Relaxed point defects in KMgAgTe2 (I-4m2)

Each is one defect in a periodic cell, named by the atoms that it adds and removes. Nearby atoms may have rearranged, and its site needn't be the most stable one. Unless it was free, the lattice is the bulk crystal's, which may come from another functional.

One Te vacancy (Ag12K12Mg12Te23), relaxed in r2SCAN+rVV10:
59
Lattice="8.9241 -8.9241 0 -2.231 -11.1551 -7.5961 -4.462 31.2343 0" pbc="T T T"
K 2.234 -11.153 -7.579
K 2.27 -6.741 -7.573
K -2.27 6.741 -7.573
K -2.234 11.153 -7.579
K -2.232 -6.737 -7.526
K -2.272 -2.314 -7.504
K 2.265 -2.304 -7.502
K -2.265 2.304 -7.502
K 2.272 2.314 -7.504
K 2.232 6.737 -7.526
K 2.231 11.155 -7.458
K -2.231 15.617 -7.523
Te 0 0 -5.683
Te -0.005 13.373 -5.556
Te -4.457 17.861 -5.556
Te 4.428 -13.344 -5.468
Te 4.414 -8.962 -5.499
Te 0.007 -8.931 -5.539
Te -0.018 -4.49 -5.515
Te 4.462 -4.462 -5.506
Te 4.51 0.038 -5.499
Te 0.018 4.49 -5.515
Te -0.007 8.931 -5.539
Te -4.428 13.344 -5.468
Mg 6.694 -8.935 -3.838
Ag 4.471 -6.713 -3.75
Mg 2.219 -4.465 -3.754
Ag -0.065 -2.195 -3.843
Ag 4.453 -2.211 -3.75
Mg 2.23 0.011 -3.838
Ag 0.065 2.195 -3.843
Mg -2.219 4.465 -3.754
Ag 4.462 6.703 -3.785
Mg -2.15 8.924 -3.754
Mg 2.238 8.855 -3.807
Mg -2.142 13.376 -3.761
Mg 2.224 13.456 -3.807
Ag 0.001 15.607 -3.785
Mg -2.32 17.859 -3.761
Mg -2.312 22.311 -3.754
Mg 2.255 4.475 -3.747
Ag 0.004 6.713 -3.743
Mg 2.207 17.835 -3.747
Ag -4.466 24.522 -3.743
Ag 4.676 2.221 -3.625
Ag 0.789 11.152 -3.616
Ag 3.673 11.158 -3.616
Ag -0.214 20.089 -3.625
Te 6.766 -6.729 -2.053
Te 2.158 -2.195 -2.053
Te -1.836 11.152 -2.054
Te -2.626 20.082 -2.054
Te 6.682 -2.244 -1.978
Te 2.293 2.213 -2.038
Te 2.242 6.716 -1.965
Te -2.231 15.617 -2
Te 2.22 15.594 -1.965
Te 2.169 20.097 -2.038
Te -2.22 24.554 -1.978
